Relaxed structures from a DFT study of Br on Se's site in free-standing monolayer GaSe

They can include metastable forms and reference structures, such as a clean host or a free molecule. Learned potentials proposed many of the starting structures, and made any amorphous part.

A slab (BrGa72Se71, charge -2, net moment 1 μB), relaxed in r2SCAN+rVV10:
144
Lattice="22.5035 0 0 -11.2517 19.4886 0 0 0 21" pbc="T T F"
Se -1.883 5.443 7.236
Se 1.884 5.443 7.237
Se 3.777 2.129 7.28
Se 18.727 2.128 7.279
Se 0.002 2.18 7.268
Se 7.51 2.156 7.332
Se 11.253 2.16 7.33
Se 14.996 2.156 7.334
Se 5.631 5.411 7.322
Se 9.38 5.418 7.335
Se 13.126 5.418 7.336
Se 16.874 5.411 7.324
Se -3.762 8.668 7.336
Se 0 8.669 7.313
Se 3.762 8.667 7.335
Se 7.508 8.675 7.347
Se 14.997 8.676 7.348
Se -1.88 11.91 7.342
Se 1.88 11.91 7.341
Se 0 15.15 7.349
Se -1.875 18.395 7.341
Se 1.875 18.395 7.342
Se 11.253 8.68 7.356
Se -5.638 11.925 7.365
Se 5.639 11.924 7.364
Se 9.384 11.939 7.38
Se 13.121 11.939 7.381
Se -7.521 15.192 7.386
Se -3.759 15.156 7.363
Se 3.759 15.156 7.362
Se 7.521 15.19 7.385
Se 11.252 15.202 7.394
Se -5.632 18.398 7.355
Se 5.632 18.397 7.354
Se -9.446 18.482 7.524
Se 9.444 18.48 7.522
Ga -1.879 3.256 8.427
Ga 1.882 3.257 8.431
Ga 0 6.465 8.433
Ga 5.599 3.226 8.472
Ga 9.374 3.241 8.488
Ga 13.132 3.241 8.489
Ga 16.908 3.225 8.474
Ga -3.721 6.473 8.466
Ga 3.723 6.473 8.465
Ga 7.492 6.495 8.488
Ga 11.253 6.502 8.497
Ga 15.013 6.495 8.489
Ga -5.623 9.75 8.508
Ga -1.871 9.733 8.486
Ga 1.872 9.733 8.485
Ga 5.624 9.749 8.506
Ga 9.376 9.766 8.516
Ga 13.129 9.766 8.517
Ga -7.505 13.031 8.536
Ga -3.75 12.991 8.514
Ga 0 12.982 8.501
Ga 3.75 12.991 8.513
Ga 7.506 13.029 8.534
Ga 11.252 13.05 8.546
Ga -1.877 16.235 8.508
Ga 1.878 16.235 8.507
Ga -5.634 16.254 8.537
Ga 5.634 16.253 8.535
Ga -3.761 19.479 8.501
Ga 0 19.482 8.493
Ga 3.762 19.478 8.501
Ga 3.756 0.018 8.564
Ga 18.746 0.018 8.563
Ga -9.39 16.295 8.593
Ga 9.389 16.293 8.593
Ga -0.003 0.209 8.881
Ga -1.732 3.023 10.865
Ga 1.733 3.019 10.868
Ga 5.581 3.216 10.904
Ga 9.371 3.239 10.918
Ga 13.135 3.239 10.919
Ga 16.925 3.214 10.906
Ga -3.684 6.402 10.9
Ga 0.001 6.398 10.871
Ga 3.686 6.4 10.899
Ga 7.484 6.489 10.918
Ga 11.253 6.499 10.928
Ga 15.021 6.489 10.919
Ga -5.606 9.722 10.938
Ga -1.864 9.701 10.916
Ga 1.866 9.701 10.916
Ga 5.607 9.721 10.937
Ga 9.373 9.763 10.946
Ga 13.133 9.764 10.947
Ga -3.743 12.976 10.945
Ga 0 12.967 10.934
Ga 3.743 12.975 10.944
Ga -1.875 16.229 10.939
Ga 1.875 16.229 10.939
Ga -3.755 19.474 10.933
Ga 0 19.48 10.924
Ga 3.756 19.475 10.933
Ga -7.498 13.029 10.968
Ga 7.498 13.026 10.967
Ga 11.252 13.064 10.978
Ga -5.631 16.25 10.971
Ga 5.631 16.249 10.969
Ga -9.393 16.371 11.018
Ga 9.392 16.364 11.017
Ga -7.515 19.48 10.999
Ga 7.515 19.479 10.998
Ga 0.005 1.082 11.322
Se -1.826 5.268 12.02
Se 1.828 5.267 12.021
Se 0.001 8.587 12.045
Se 3.75 2.18 12.098
Se 7.501 2.165 12.065
Se 11.253 2.163 12.076
Se 15.004 2.165 12.067
Se 18.758 2.179 12.097
Se 5.613 5.397 12.053
Se 9.372 5.411 12.072
Se 13.133 5.411 12.074
Se 16.893 5.396 12.053
Se -3.729 8.6 12.061
Se 3.73 8.599 12.06
Se 7.498 8.653 12.087
Se 11.253 8.664 12.092
Se 15.007 8.654 12.089
Se -5.616 11.892 12.098
Se -1.867 11.87 12.086
Se 1.868 11.87 12.086
Se 5.616 11.89 12.097
Se 9.376 11.922 12.109
Se 13.128 11.923 12.11
Se -3.737 15.139 12.102
Se 0 15.135 12.09
Se 3.737 15.138 12.1
Se -7.498 15.177 12.133
Se 7.497 15.174 12.132
Se -5.586 18.402 12.127
Se -1.863 18.399 12.087
Se 1.865 18.399 12.086
Se 5.586 18.401 12.126
Se -9.396 18.509 12.114
Se 9.394 18.502 12.108
Se 11.252 15.2 12.158
Br -0.024 1.562 13.764

A slab (BrGa72Se71, charge -2, net moment 1 μB), relaxed in r2SCAN+rVV10:
144
Lattice="22.5035 0 0 -11.2517 19.4886 0 0 0 21" pbc="T T F"
Se -0.053 2.12 7.305
Se 18.733 2.142 7.309
Se -1.871 5.474 7.278
Se 3.714 2.146 7.437
Se 11.242 2.169 7.433
Se 15.003 2.168 7.409
Se 1.851 5.408 7.363
Se 5.599 5.389 7.433
Se 9.357 5.402 7.435
Se 13.118 5.407 7.413
Se 16.879 5.413 7.375
Se 3.742 8.644 7.42
Se 7.487 8.643 7.429
Se -3.757 8.692 7.375
Se 0.003 8.689 7.379
Se 11.24 8.652 7.42
Se 14.996 8.662 7.396
Se -5.63 11.931 7.396
Se -1.874 11.936 7.397
Se 1.882 11.925 7.404
Se 5.623 11.897 7.423
Se 9.372 11.901 7.423
Se 13.124 11.909 7.414
Se 7.504 15.149 7.408
Se -7.508 15.18 7.427
Se -3.754 15.178 7.422
Se 0.005 15.174 7.416
Se 3.76 15.165 7.417
Se 11.26 15.157 7.409
Se -5.641 18.418 7.441
Se -1.877 18.417 7.426
Se 1.879 18.413 7.412
Se 5.634 18.403 7.395
Se 7.473 2.165 7.451
Se 9.413 18.41 7.461
Se -9.421 18.451 7.533
Ga 16.932 3.23 8.532
Ga -1.89 3.285 8.489
Ga -3.717 6.494 8.502
Ga -0.014 6.491 8.528
Ga 15.016 6.486 8.548
Ga -5.626 9.757 8.544
Ga -1.871 9.755 8.538
Ga 11.257 -0.001 8.581
Ga 15.026 -0.001 8.563
Ga 18.778 0.016 8.552
Ga 1.765 3.215 8.582
Ga 5.558 3.221 8.619
Ga 9.353 3.234 8.598
Ga 13.138 3.239 8.577
Ga 3.692 6.454 8.575
Ga 7.463 6.471 8.589
Ga 11.241 6.482 8.578
Ga 1.869 9.749 8.558
Ga 5.604 9.727 8.582
Ga 9.361 9.734 8.579
Ga 13.125 9.741 8.564
Ga -7.505 13.011 8.565
Ga -3.752 13.006 8.561
Ga 0.006 13.002 8.563
Ga 3.754 13 8.573
Ga 7.495 12.997 8.577
Ga 11.249 13.006 8.573
Ga -9.391 16.269 8.601
Ga -5.636 16.262 8.593
Ga -1.874 16.253 8.578
Ga 1.887 16.252 8.572
Ga 5.645 16.256 8.571
Ga 9.383 16.252 8.574
Ga -3.765 19.485 8.599
Ga 3.731 0.01 8.653
Ga -0.032 0.122 8.82
Ga -1.459 3.324 10.914
Ga -3.708 6.488 10.936
Ga 11.276 0.001 11.012
Ga 15.06 0.008 10.994
Ga 18.863 0.041 10.984
Ga 1.157 2.979 10.951
Ga 9.347 3.229 11.029
Ga 13.179 3.238 11.008
Ga 17.059 3.225 10.964
Ga 3.634 6.384 11.008
Ga 0.002 6.497 10.974
Ga 7.446 6.458 11.02
Ga 11.244 6.477 11.009
Ga 15.029 6.476 10.978
Ga -5.618 9.749 10.973
Ga 1.873 9.747 10.989
Ga 5.591 9.709 11.013
Ga 9.358 9.729 11.009
Ga 13.129 9.734 10.995
Ga -1.868 9.751 10.97
Ga -7.495 12.997 10.996
Ga -3.746 13.001 10.993
Ga 0.011 13 10.995
Ga 3.76 13.005 11.004
Ga 7.498 13.001 11.008
Ga 11.25 13.002 11.005
Ga -9.38 16.256 11.025
Ga -5.629 16.259 11.026
Ga -1.865 16.251 11.01
Ga 1.899 16.256 11.004
Ga 5.667 16.274 11.004
Ga 9.411 16.285 10.997
Ga -3.751 19.486 11.031
Ga 3.741 0.025 11.087
Ga 5.461 3.19 11.052
Ga 0.203 0.423 11.423
Se 15.101 2.182 12.124
Se 19.006 2.225 12.066
Se 1.763 5.282 12.107
Se 16.92 5.409 12.105
Se -1.876 5.462 12.131
Se 3.71 8.61 12.141
Se 15.015 8.65 12.134
Se -3.748 8.667 12.11
Se -0.003 8.682 12.131
Se -5.618 11.905 12.146
Se -1.869 11.917 12.141
Se 13.132 11.898 12.149
Se 5.687 18.444 12.144
Se 9.433 18.418 12.135
Se 3.557 2.182 12.157
Se 7.457 2.164 12.172
Se 11.275 2.169 12.162
Se 5.568 5.389 12.17
Se 9.36 5.406 12.17
Se 13.144 5.412 12.152
Se 7.481 8.641 12.166
Se 11.25 8.651 12.156
Se 1.884 11.92 12.153
Se 5.619 11.894 12.158
Se 9.373 11.898 12.157
Se -7.49 15.137 12.168
Se 11.253 15.143 12.175
Se -3.737 15.157 12.16
Se 0.019 15.166 12.156
Se 3.777 15.176 12.154
Se 7.521 15.163 12.157
Se -5.592 18.401 12.204
Se -1.848 18.41 12.173
Se 1.914 18.421 12.158
Se -9.292 18.331 12.257
Br -0.048 1.463 13.722

A slab (BrGa72Se71, charge -2, net moment 1 μB), relaxed in r2SCAN+rVV10:
144
Lattice="22.5035 0 0 -11.2517 19.4886 0 0 0 21" pbc="T T F"
Se -0.179 2.136 7.791
Se 18.642 2.094 7.791
Se -1.857 5.511 7.788
Se 14.956 2.156 7.934
Se 1.871 5.408 7.923
Se 16.875 5.41 7.914
Se -3.756 8.688 7.93
Se 14.997 8.667 7.945
Se 3.717 2.159 7.952
Se 7.461 2.179 7.993
Se 11.217 2.168 7.979
Se 9.359 5.407 8.004
Se 13.113 5.412 7.952
Se 3.752 8.643 7.983
Se 0.017 8.69 7.965
Se 7.489 8.654 8.006
Se 11.241 8.66 7.975
Se -5.633 11.93 7.958
Se -1.876 11.927 7.952
Se 1.878 11.91 7.983
Se 5.624 11.899 7.996
Se 9.372 11.907 7.983
Se 13.123 11.915 7.971
Se 3.742 15.148 7.975
Se -7.513 15.184 7.974
Se -3.759 15.17 7.972
Se -0.007 15.162 7.97
Se 7.495 15.152 7.97
Se 11.245 15.16 7.968
Se -5.633 18.418 8.005
Se -1.896 18.414 7.991
Se 1.854 18.399 7.963
Se 5.603 18.38 7.952
Se 9.385 18.403 8.032
Se 5.61 5.405 8.051
Se -9.422 18.453 8.063
Ga 20.473 3.317 8.978
Ga -3.708 6.479 9.043
Ga 11.237 0.004 9.131
Ga 14.989 -0.001 9.104
Ga 18.723 0.022 9.091
Ga 1.655 3.166 9.139
Ga 13.107 3.241 9.112
Ga 16.884 3.222 9.05
Ga 0.014 6.476 9.07
Ga 11.244 6.486 9.131
Ga 15.011 6.486 9.087
Ga -5.621 9.75 9.101
Ga -1.869 9.748 9.101
Ga 1.905 9.728 9.141
Ga 9.364 9.739 9.143
Ga 13.127 9.74 9.117
Ga -7.504 13.014 9.121
Ga -3.748 13.001 9.118
Ga -0.001 12.993 9.126
Ga 3.745 12.987 9.142
Ga 7.494 12.994 9.139
Ga 11.248 13.002 9.132
Ga -1.882 16.248 9.132
Ga 1.868 16.24 9.128
Ga 5.617 16.234 9.129
Ga 9.368 16.23 9.142
Ga -5.631 16.26 9.141
Ga 13.107 16.262 9.144
Ga 7.484 0.044 9.157
Ga -0.049 0.149 9.182
Ga 3.745 0.058 9.161
Ga 9.322 3.227 9.153
Ga 5.486 3.258 9.24
Ga 3.693 6.402 9.221
Ga 7.482 6.485 9.179
Ga 5.589 9.719 9.157
Ga 2.915 3.839 11.09
Ga -1.759 3.168 11.427
Ga 15.007 0.006 11.536
Ga 18.751 0.035 11.526
Ga 13.148 3.241 11.54
Ga 16.941 3.227 11.482
Ga -3.681 6.435 11.475
Ga 0.039 6.443 11.514
Ga 15.028 6.482 11.517
Ga -5.604 9.729 11.531
Ga -1.863 9.736 11.529
Ga 13.138 9.736 11.548
Ga -3.741 12.991 11.55
Ga 7.51 0.025 11.595
Ga 11.257 0.002 11.563
Ga 0.021 0.079 11.646
Ga 3.768 0.067 11.595
Ga 9.377 3.226 11.588
Ga 3.73 6.506 11.639
Ga 7.505 6.495 11.607
Ga 11.263 6.487 11.562
Ga 1.898 9.731 11.577
Ga 5.606 9.747 11.592
Ga 9.375 9.745 11.573
Ga -7.489 12.996 11.552
Ga 0 12.991 11.556
Ga 3.748 12.993 11.573
Ga 7.503 13.006 11.569
Ga 11.255 13.001 11.564
Ga -9.369 16.239 11.568
Ga -1.871 16.239 11.562
Ga 1.877 16.243 11.559
Ga 5.629 16.245 11.56
Ga 9.379 16.233 11.566
Ga -5.617 16.252 11.57
Ga 5.64 3.221 11.655
Se -1.847 5.352 12.643
Se 16.914 5.398 12.635
Se 11.289 2.166 12.719
Se 15.035 2.173 12.672
Se 18.782 2.181 12.669
Se 9.406 5.41 12.736
Se 13.158 5.412 12.697
Se -3.736 8.626 12.658
Se -0.008 8.646 12.674
Se 15.019 8.648 12.687
Se 7.511 8.681 12.743
Se 11.266 8.661 12.715
Se -5.617 11.896 12.699
Se -1.876 11.902 12.706
Se 1.866 11.919 12.723
Se 5.636 11.932 12.73
Se 9.384 11.917 12.723
Se 13.137 11.904 12.705
Se -7.491 15.147 12.724
Se -3.743 15.147 12.719
Se 0.004 15.156 12.718
Se 3.75 15.165 12.721
Se 7.5 15.164 12.732
Se 11.256 15.154 12.734
Se -9.355 18.384 12.715
Se -5.611 18.396 12.734
Se -1.857 18.393 12.725
Se 1.887 18.408 12.711
Se 5.628 18.416 12.694
Se 9.357 18.402 12.685
Se 3.773 2.146 12.817
Se 7.588 2.137 12.824
Se 1.842 5.438 12.774
Se 5.655 5.432 12.777
Se 3.762 8.737 12.811
Br 0.095 1.927 13.212

A slab (BrGa72Se71, charge +1), relaxed in HSE06:
144
Lattice="22.6561 0 0 -11.328 19.6207 0 0 0 21" pbc="T T F"
Se 3.801 2.177 8.102
Se 7.564 2.183 8.124
Se 11.332 2.182 8.126
Se 15.102 2.182 8.124
Se 18.864 2.176 8.1
Se -1.891 5.473 8.102
Se 1.898 5.474 8.102
Se 5.672 5.455 8.131
Se 9.444 5.453 8.125
Se 13.216 5.453 8.125
Se 16.99 5.455 8.128
Se -3.777 8.728 8.124
Se 0.003 8.725 8.129
Se 3.784 8.729 8.124
Se 7.557 8.723 8.125
Se 11.33 8.722 8.126
Se 15.105 8.723 8.125
Se -5.661 11.992 8.126
Se -1.885 11.993 8.126
Se 1.891 11.992 8.126
Se 5.668 11.993 8.126
Se 9.442 11.989 8.125
Se 13.219 11.989 8.125
Se -7.546 15.256 8.124
Se -3.773 15.262 8.126
Se 0.002 15.262 8.126
Se 3.777 15.26 8.126
Se 7.553 15.258 8.124
Se 11.331 15.256 8.128
Se -9.422 18.516 8.102
Se -5.658 18.531 8.129
Se -1.885 18.532 8.126
Se 1.888 18.532 8.126
Se 5.661 18.529 8.124
Se 9.429 18.519 8.101
Se 0.007 2.184 8.15
Ga 1.927 3.293 9.201
Ga 20.741 3.291 9.201
Ga 11.333 19.587 9.201
Ga 3.784 -0.001 9.262
Ga 7.563 0.003 9.279
Ga 11.33 0.002 9.282
Ga 15.098 0.002 9.279
Ga 5.688 3.275 9.273
Ga 9.452 3.278 9.281
Ga 13.214 3.276 9.281
Ga 16.979 3.277 9.273
Ga 0.003 6.548 9.262
Ga 7.566 6.548 9.282
Ga 11.33 6.545 9.282
Ga 15.095 6.548 9.281
Ga -3.787 6.557 9.274
Ga 3.792 6.559 9.273
Ga -5.669 9.815 9.281
Ga -1.891 9.819 9.279
Ga 1.896 9.818 9.279
Ga 5.676 9.817 9.281
Ga 9.445 9.81 9.282
Ga 13.216 9.81 9.281
Ga -7.55 13.074 9.281
Ga -3.774 13.082 9.281
Ga 0.003 13.083 9.281
Ga 3.779 13.081 9.282
Ga 7.556 13.075 9.281
Ga 11.33 13.069 9.281
Ga -9.432 16.333 9.274
Ga -5.658 16.344 9.279
Ga 5.663 16.345 9.279
Ga 9.439 16.336 9.273
Ga -1.884 16.352 9.281
Ga 1.889 16.351 9.281
Ga 7.545 19.617 9.26
Ga 2.108 3.397 11.646
Ga 20.566 3.392 11.647
Ga 11.332 19.385 11.647
Ga 7.563 0.003 11.735
Ga 11.33 0.002 11.739
Ga 15.099 0.001 11.735
Ga 5.705 3.28 11.733
Ga 9.454 3.278 11.739
Ga 13.212 3.277 11.738
Ga 16.961 3.281 11.733
Ga 7.568 6.55 11.739
Ga 11.331 6.545 11.739
Ga 0.003 6.551 11.718
Ga 3.805 6.571 11.733
Ga 15.093 6.55 11.738
Ga 18.857 6.569 11.735
Ga -1.89 9.819 11.735
Ga 1.895 9.818 11.735
Ga 5.678 9.819 11.739
Ga 9.446 9.81 11.739
Ga 13.216 9.81 11.739
Ga 16.985 9.817 11.738
Ga -3.774 13.082 11.738
Ga 0.003 13.084 11.738
Ga 3.779 13.082 11.739
Ga 7.556 13.073 11.738
Ga 11.331 13.066 11.738
Ga 15.106 13.071 11.738
Ga -5.658 16.345 11.735
Ga 5.662 16.346 11.735
Ga 9.434 16.318 11.733
Ga 13.229 16.316 11.735
Ga -1.884 16.351 11.738
Ga 1.889 16.351 11.738
Ga -7.541 19.618 11.718
Ga 7.543 19.615 11.717
Br 0.001 2.181 12.727
Se 3.793 2.179 12.9
Se 7.564 2.182 12.896
Se 11.333 2.182 12.895
Se 15.103 2.181 12.895
Se 18.874 2.179 12.895
Se -1.888 5.461 12.897
Se 1.895 5.465 12.9
Se 5.671 5.454 12.888
Se 9.445 5.453 12.897
Se 13.217 5.453 12.896
Se 16.989 5.455 12.89
Se -3.776 8.729 12.896
Se 0.003 8.713 12.881
Se 3.784 8.729 12.896
Se 7.557 8.723 12.897
Se 11.331 8.722 12.896
Se 15.105 8.723 12.896
Se -5.661 11.992 12.895
Se -1.885 11.991 12.894
Se 1.89 11.991 12.894
Se 5.668 11.994 12.895
Se 9.443 11.99 12.896
Se 13.219 11.99 12.896
Se -7.545 15.256 12.897
Se -3.774 15.263 12.894
Se 0.002 15.262 12.894
Se 3.779 15.263 12.893
Se 7.552 15.259 12.895
Se 11.331 15.256 12.889
Se -9.43 18.525 12.897
Se -5.669 18.537 12.882
Se -1.887 18.532 12.894
Se 1.891 18.532 12.893
Se 5.672 18.535 12.885
Se 9.436 18.526 12.895

A slab (BrGa72Se71, net moment 1 μB), relaxed in HSE06:
144
Lattice="22.6561 0 0 -11.328 19.6207 0 0 0 21" pbc="T T F"
Se 18.803 2.127 7.862
Se -1.882 5.54 7.863
Se -0.062 2.213 8.037
Se 7.535 2.177 8.018
Se 11.31 2.176 8
Se 15.074 2.174 7.985
Se 5.655 5.45 8.028
Se 9.429 5.45 8.012
Se 13.204 5.45 7.987
Se 16.988 5.451 7.971
Se -3.788 8.747 7.983
Se 0.008 8.73 8.01
Se 3.772 8.71 8.031
Se 7.546 8.72 8.021
Se 11.319 8.724 8.005
Se 15.096 8.728 7.986
Se -5.671 12.006 7.998
Se -1.888 12 8.004
Se 1.891 11.991 8.018
Se 5.663 11.989 8.029
Se 9.435 11.994 8.022
Se 13.209 11.998 8.012
Se -7.559 15.274 8.018
Se -3.781 15.267 8.017
Se -0.001 15.26 8.015
Se 3.776 15.256 8.02
Se 7.558 15.267 8.032
Se 11.322 15.266 8.028
Se -5.676 18.536 8.033
Se -1.897 18.53 8.018
Se 1.879 18.524 8.006
Se 5.658 18.517 8.013
Se 3.742 2.185 8.086
Se 1.885 5.423 8.075
Se 9.46 18.543 8.075
Se -9.462 18.555 8.085
Ga 20.589 3.371 9.044
Ga 18.86 0.027 9.148
Ga 13.202 3.271 9.146
Ga 16.995 3.256 9.105
Ga -3.764 6.543 9.105
Ga -0.035 6.542 9.147
Ga 15.101 6.54 9.13
Ga -1.896 9.815 9.149
Ga 16.983 9.82 9.143
Ga 7.549 0 9.177
Ga 11.325 0.001 9.161
Ga 15.095 0.002 9.152
Ga -0.016 0.075 9.212
Ga 1.813 3.244 9.214
Ga 5.665 3.277 9.187
Ga 9.433 3.268 9.162
Ga 3.778 6.537 9.196
Ga 7.549 6.54 9.174
Ga 11.326 6.54 9.154
Ga 1.886 9.814 9.175
Ga 5.66 9.807 9.179
Ga 9.437 9.81 9.169
Ga 13.214 9.809 9.153
Ga -7.555 13.086 9.161
Ga -3.779 13.081 9.16
Ga -0.001 13.08 9.167
Ga 3.773 13.081 9.177
Ga 7.551 13.083 9.18
Ga 11.325 13.08 9.174
Ga -1.889 16.35 9.169
Ga 5.659 16.348 9.177
Ga 9.442 16.348 9.197
Ga 13.209 16.344 9.186
Ga -5.667 16.351 9.176
Ga 1.886 16.35 9.168
Ga -7.549 19.617 9.21
Ga 20.698 3.316 11.486
Ga 11.337 0.001 11.618
Ga 15.103 0.01 11.608
Ga 18.874 0.045 11.608
Ga 5.716 3.274 11.639
Ga 9.457 3.268 11.618
Ga 13.218 3.271 11.601
Ga 17.015 3.263 11.565
Ga -3.762 6.526 11.565
Ga -0.043 6.523 11.606
Ga 7.558 6.542 11.631
Ga 11.333 6.54 11.61
Ga 15.104 6.539 11.585
Ga -1.898 9.805 11.605
Ga 1.882 9.806 11.629
Ga 5.662 9.807 11.636
Ga 9.441 9.808 11.625
Ga 13.218 9.803 11.609
Ga 16.99 9.808 11.598
Ga -7.544 13.065 11.617
Ga -3.774 13.071 11.616
Ga 0 13.076 11.623
Ga 3.773 13.081 11.633
Ga 7.552 13.08 11.637
Ga 11.328 13.072 11.631
Ga -5.653 16.337 11.633
Ga -1.881 16.345 11.625
Ga 13.238 16.299 11.638
Ga 1.891 16.351 11.625
Ga 5.665 16.356 11.631
Ga -3.76 19.616 11.634
Ga 1.984 3.278 11.679
Ga 3.785 6.538 11.651
Ga 9.445 16.34 11.652
Ga 11.369 19.526 11.676
Ga -7.52 19.601 11.662
Se 15.107 2.192 12.741
Se 16.998 5.445 12.711
Se -3.787 8.713 12.739
Se 3.853 2.173 12.812
Se 7.586 2.175 12.791
Se 11.339 2.181 12.769
Se 18.879 2.207 12.759
Se -1.915 5.444 12.76
Se 9.449 5.449 12.771
Se 1.865 5.45 12.791
Se 5.677 5.45 12.799
Se 13.223 5.452 12.753
Se -0.011 8.707 12.759
Se 3.77 8.719 12.794
Se 7.555 8.72 12.784
Se 11.332 8.717 12.768
Se 15.106 8.712 12.752
Se -5.661 11.979 12.768
Se -1.888 11.981 12.769
Se 1.884 11.987 12.783
Se 5.662 11.989 12.786
Se 9.44 11.985 12.784
Se 13.221 11.98 12.771
Se -7.532 15.231 12.79
Se -3.765 15.248 12.777
Se 11.334 15.246 12.8
Se 0.005 15.256 12.777
Se 3.777 15.263 12.784
Se 7.549 15.262 12.795
Se -9.396 18.463 12.811
Se -5.636 18.513 12.802
Se -1.873 18.525 12.778
Se 1.895 18.533 12.771
Se 5.67 18.546 12.762
Se 9.428 18.546 12.792
Br 0.338 1.982 13.138

A slab (BrGa72Se71, net moment 1 μB), relaxed in HSE06:
144
Lattice="22.6561 0 0 -11.328 19.6207 0 0 0 21" pbc="T T F"
Se 0.042 2.156 8.091
Se 3.805 2.171 8.119
Se 7.567 2.176 8.133
Se 11.336 2.179 8.14
Se 15.109 2.186 8.147
Se 18.848 2.163 8.054
Se 5.672 5.449 8.135
Se 9.446 5.449 8.138
Se 13.22 5.449 8.147
Se -1.889 5.487 8.054
Se 1.895 5.453 8.13
Se -3.778 8.713 8.147
Se 0.002 8.725 8.144
Se 3.78 8.719 8.138
Se 7.556 8.72 8.139
Se 11.331 8.719 8.141
Se 15.108 8.718 8.147
Se -5.659 11.985 8.14
Se -1.883 11.986 8.143
Se 1.893 11.989 8.138
Se 5.667 11.989 8.142
Se 9.443 11.988 8.139
Se 13.22 11.986 8.138
Se -7.541 15.251 8.133
Se -3.767 15.254 8.138
Se 0.007 15.257 8.139
Se 3.78 15.258 8.138
Se 7.556 15.258 8.138
Se 11.333 15.255 8.135
Se -9.417 18.511 8.119
Se -5.649 18.522 8.134
Se -1.878 18.527 8.138
Se 1.894 18.529 8.142
Se 5.661 18.527 8.144
Se 9.442 18.524 8.13
Se 16.994 5.45 8.166
Ga 1.907 3.26 9.232
Ga 20.757 3.277 9.168
Ga -11.31 19.61 9.232
Ga 11.337 0 9.293
Ga 15.104 0.014 9.297
Ga 18.879 0.023 9.266
Ga 5.686 3.269 9.283
Ga 9.452 3.269 9.29
Ga 13.226 3.266 9.299
Ga 17.033 3.274 9.318
Ga -0.021 6.53 9.267
Ga 3.785 6.541 9.287
Ga 7.561 6.54 9.29
Ga 11.334 6.538 9.295
Ga 15.104 6.541 9.307
Ga 18.898 6.504 9.319
Ga -5.655 9.804 9.299
Ga -1.9 9.804 9.297
Ga 1.89 9.811 9.292
Ga 5.668 9.809 9.293
Ga 9.445 9.808 9.293
Ga 13.221 9.806 9.295
Ga -7.545 13.071 9.29
Ga -3.771 13.073 9.293
Ga 0.003 13.077 9.293
Ga 3.777 13.08 9.293
Ga 7.556 13.078 9.293
Ga 11.333 13.073 9.29
Ga -9.428 16.333 9.283
Ga -5.654 16.34 9.287
Ga -1.88 16.346 9.291
Ga 5.665 16.349 9.292
Ga 9.444 16.344 9.287
Ga 1.893 16.35 9.293
Ga -7.537 19.612 9.274
Ga -3.762 19.617 9.288
Ga 19.983 3.724 11.409
Ga 18.878 0.038 11.726
Ga 2.017 3.314 11.685
Ga 5.697 3.271 11.74
Ga 9.447 3.269 11.746
Ga -0.033 6.524 11.726
Ga 3.786 6.544 11.744
Ga 7.559 6.541 11.746
Ga 1.887 9.81 11.746
Ga 5.667 9.808 11.749
Ga 9.443 9.809 11.749
Ga -7.548 13.075 11.746
Ga 0.004 13.079 11.749
Ga 3.777 13.081 11.75
Ga 7.556 13.08 11.749
Ga 11.331 13.074 11.746
Ga -9.424 16.323 11.74
Ga -5.655 16.341 11.744
Ga -1.88 16.347 11.748
Ga 1.892 16.349 11.749
Ga 9.442 16.341 11.744
Ga 5.664 16.353 11.746
Ga 11.355 19.488 11.685
Ga -7.534 19.61 11.73
Ga -3.763 19.618 11.744
Ga 11.334 -0.001 11.75
Ga 15.101 0.011 11.754
Ga 13.21 3.266 11.756
Ga 16.978 3.271 11.776
Ga 11.329 6.54 11.751
Ga 15.093 6.547 11.763
Ga -3.784 6.553 11.776
Ga -5.663 9.818 11.756
Ga -1.899 9.808 11.754
Ga 13.217 9.81 11.751
Ga -3.772 13.076 11.75
Br 0.073 2.138 12.789
Se 3.805 2.172 12.895
Se 7.562 2.175 12.903
Se 11.319 2.177 12.906
Se 15.067 2.172 12.929
Se 18.861 2.163 12.946
Se 1.881 5.436 12.882
Se 5.669 5.447 12.897
Se 9.439 5.448 12.902
Se 13.205 5.449 12.91
Se -1.883 5.476 12.946
Se 16.972 5.462 12.919
Se 0.003 8.707 12.884
Se 3.776 8.715 12.902
Se 7.554 8.719 12.902
Se 11.327 8.721 12.904
Se 15.1 8.731 12.91
Se -3.788 8.758 12.93
Se -5.665 12 12.906
Se -1.881 11.992 12.904
Se 1.892 11.987 12.903
Se 5.667 11.989 12.901
Se 9.442 11.99 12.902
Se 13.217 11.993 12.902
Se -7.542 15.255 12.902
Se -3.77 15.259 12.901
Se 0.006 15.258 12.903
Se 3.781 15.26 12.903
Se 7.557 15.264 12.902
Se 11.334 15.259 12.897
Se -9.418 18.51 12.895
Se -5.656 18.527 12.893
Se -1.883 18.526 12.901
Se 1.891 18.525 12.904
Se 5.677 18.535 12.884
Se 9.449 18.544 12.882
